Relaxed structures: Im-3m V(110) on P63mc GaN(11-20)

9 cells of V(110) on 2 of GaN(11-20), with [1-1-1] along [1-101]; the film is strained by +5.0% and −3.6% in the plane and +0.4% along its normal. The learned potential PET-MAD placed the film on the substrate, for up to three pairs of terminations. DFT then relaxed up to 6 Å on each side of the interface, with the rest of the substrate held and the rest of the film rigid, and the same atoms of each slab alone.

The interface (Ga48N48V54), relaxed in r2SCAN+rVV10:
150
Lattice="5.1828 5.512 0 -5.1828 5.512 0 0 0 43.2" pbc="T T F"
N 0.658 4.575 6.666
N -1.933 6.446 6.666
N 3.25 6.446 6.666
N 0.658 10.087 6.666
Ga -0.126 0.725 6.894
Ga -2.718 4.783 6.892
Ga 2.465 4.783 6.892
Ga -0.126 6.237 6.894
Ga -0.001 3.653 8.214
Ga -2.591 7.369 8.214
Ga 2.592 7.369 8.214
Ga -0.002 9.165 8.214
N 0.642 1.835 8.253
N -1.95 3.675 8.253
N 3.233 3.675 8.253
N 0.642 7.347 8.253
N 0.632 4.583 9.842
N -1.96 6.439 9.842
N 3.223 6.439 9.842
N 0.632 10.095 9.842
Ga -0.005 0.911 9.87
Ga -2.597 4.6 9.87
Ga 2.586 4.6 9.87
Ga -0.005 6.424 9.87
N 0.639 1.837 11.437
N -1.953 3.675 11.437
Ga 0 3.675 11.437
N 3.23 3.675 11.437
Ga -2.592 7.349 11.437
N 0.639 7.349 11.437
Ga 2.591 7.349 11.437
Ga 0 9.187 11.437
Ga 0 0.919 13.028
Ga -2.592 4.593 13.028
N 0.639 4.593 13.028
Ga 2.591 4.593 13.028
N -1.953 6.431 13.028
Ga 0 6.431 13.028
N 3.23 6.431 13.028
N 0.639 10.105 13.028
N 0.639 1.837 14.619
N -1.953 3.675 14.619
Ga 0 3.675 14.619
N 3.23 3.675 14.619
Ga -2.592 7.349 14.619
N 0.639 7.349 14.619
Ga 2.591 7.349 14.619
Ga 0 9.187 14.619
Ga 0 0.919 16.21
Ga -2.592 4.593 16.21
N 0.639 4.593 16.21
Ga 2.591 4.593 16.21
N -1.953 6.431 16.21
Ga 0 6.431 16.21
N 3.23 6.431 16.21
N 0.639 10.105 16.21
N 0.639 1.837 17.802
N -1.953 3.675 17.802
Ga 0 3.675 17.802
N 3.23 3.675 17.802
Ga -2.592 7.349 17.802
N 0.639 7.349 17.802
Ga 2.591 7.349 17.802
Ga 0 9.187 17.802
Ga 0.005 0.924 19.418
Ga -2.589 4.579 19.408
N 0.631 4.582 19.395
Ga 2.585 4.602 19.388
N -1.96 6.417 19.372
Ga -0.01 6.418 19.358
N 3.24 6.431 19.39
N 0.649 10.121 19.369
N 3.238 3.667 20.949
Ga -2.613 7.354 20.938
N 0.663 7.377 20.881
Ga 0.006 9.2 20.94
N -1.955 3.661 21.028
Ga -0.009 3.653 20.991
Ga 2.602 7.329 20.988
N 0.622 1.828 21.063
Ga 0.038 6.454 22.422
N 0.676 4.62 22.517
N -1.912 6.409 22.458
N 0.646 10.138 22.498
Ga 2.645 4.478 22.638
Ga -2.607 4.605 22.625
N 3.207 6.394 22.595
Ga -0.028 0.917 22.722
N 0.655 7.456 23.905
Ga -2.276 7.454 24.007
Ga -0.042 9.283 24.09
Ga 2.585 7.334 24.179
Ga 0.016 4.26 24.255
N -1.989 3.93 24.389
N 0.197 1.324 24.642
V 0.334 7.283 25.797
V -0.858 2.631 25.969
V -1.477 5.57 26.03
V -3.225 3.928 26.057
V 4.814 5.353 26.052
V -3.743 6.993 26.076
V -1.793 8.553 26.133
N 2.921 4.862 26.241
V 1.054 4.469 26.444
V 2.543 6.665 26.633
V -1.115 4.099 28.164
V -3.425 5.343 28.169
V -1.667 7.095 28.202
V 0.052 8.998 28.194
V -0.484 1.109 28.271
V 1.219 2.854 28.274
V 3.043 4.65 28.305
V 0.563 5.882 28.312
V 2.309 7.933 28.496
V -1.396 5.582 30.317
V -3.705 6.791 30.319
V -0.797 2.535 30.358
V -3.133 3.799 30.354
V 0.92 4.346 30.389
V 2.658 6.161 30.435
V 0.308 7.387 30.372
V -1.952 8.621 30.383
V -0.241 10.492 30.381
V -0.523 0.974 32.444
V 1.205 2.811 32.444
V -1.099 4.036 32.444
V 2.933 4.648 32.444
V -3.402 5.261 32.444
V 0.629 5.873 32.444
V -1.674 7.098 32.444
V 2.357 7.711 32.444
V 0.053 8.936 32.444
V -0.807 2.502 34.581
V -3.111 3.727 34.581
V 0.921 4.34 34.581
V -1.383 5.564 34.581
V 2.648 6.177 34.581
V -3.686 6.789 34.581
V 0.345 7.402 34.581
V -1.959 8.627 34.581
V -0.231 10.464 34.581
V -0.516 0.97 36.541
V 1.212 2.808 36.541
V -1.092 4.032 36.541
V 2.939 4.645 36.541
V -3.395 5.257 36.541
V 0.636 5.87 36.541
V -1.668 7.095 36.541
V 2.363 7.707 36.541
V 0.06 8.932 36.541

The strained slab of Im-3m V(110) alone (V54), relaxed in r2SCAN+rVV10:
54
Lattice="5.1828 5.512 0 -5.1828 5.512 0 0 0 24" pbc="T T F"
V -0.832 2.538 6.862
V -3.135 3.763 6.862
V 0.896 4.376 6.862
V -1.408 5.601 6.862
V 2.623 6.213 6.862
V -3.711 6.826 6.862
V 0.32 7.438 6.862
V -1.984 8.663 6.862
V -0.256 10.5 6.862
V -0.544 1.007 8.855
V 1.183 2.845 8.855
V -1.12 4.069 8.855
V 2.911 4.682 8.855
V -3.423 5.294 8.855
V 0.608 5.907 8.855
V -1.696 7.132 8.855
V 2.335 7.744 8.855
V 0.032 8.969 8.855
V -0.832 2.538 10.953
V -3.136 3.763 10.953
V 0.895 4.376 10.953
V -1.408 5.601 10.953
V 2.623 6.213 10.953
V -3.712 6.825 10.953
V 0.319 7.438 10.953
V -1.984 8.663 10.953
V -0.257 10.5 10.953
V -0.544 1.006 13.045
V 1.184 2.843 13.045
V -1.12 4.068 13.045
V 2.911 4.681 13.045
V -3.423 5.293 13.045
V 0.608 5.905 13.045
V -1.696 7.13 13.045
V 2.336 7.743 13.045
V 0.032 8.968 13.045
V -0.828 2.534 15.182
V -3.132 3.759 15.182
V 0.899 4.372 15.182
V -1.404 5.597 15.182
V 2.627 6.209 15.182
V -3.707 6.821 15.182
V 0.324 7.434 15.182
V -1.98 8.659 15.182
V -0.252 10.496 15.182
V -0.537 1.002 17.142
V 1.19 2.84 17.142
V -1.113 4.065 17.142
V 2.918 4.677 17.142
V -3.417 5.29 17.142
V 0.615 5.902 17.142
V -1.689 7.127 17.142
V 2.342 7.739 17.142
V 0.039 8.964 17.142
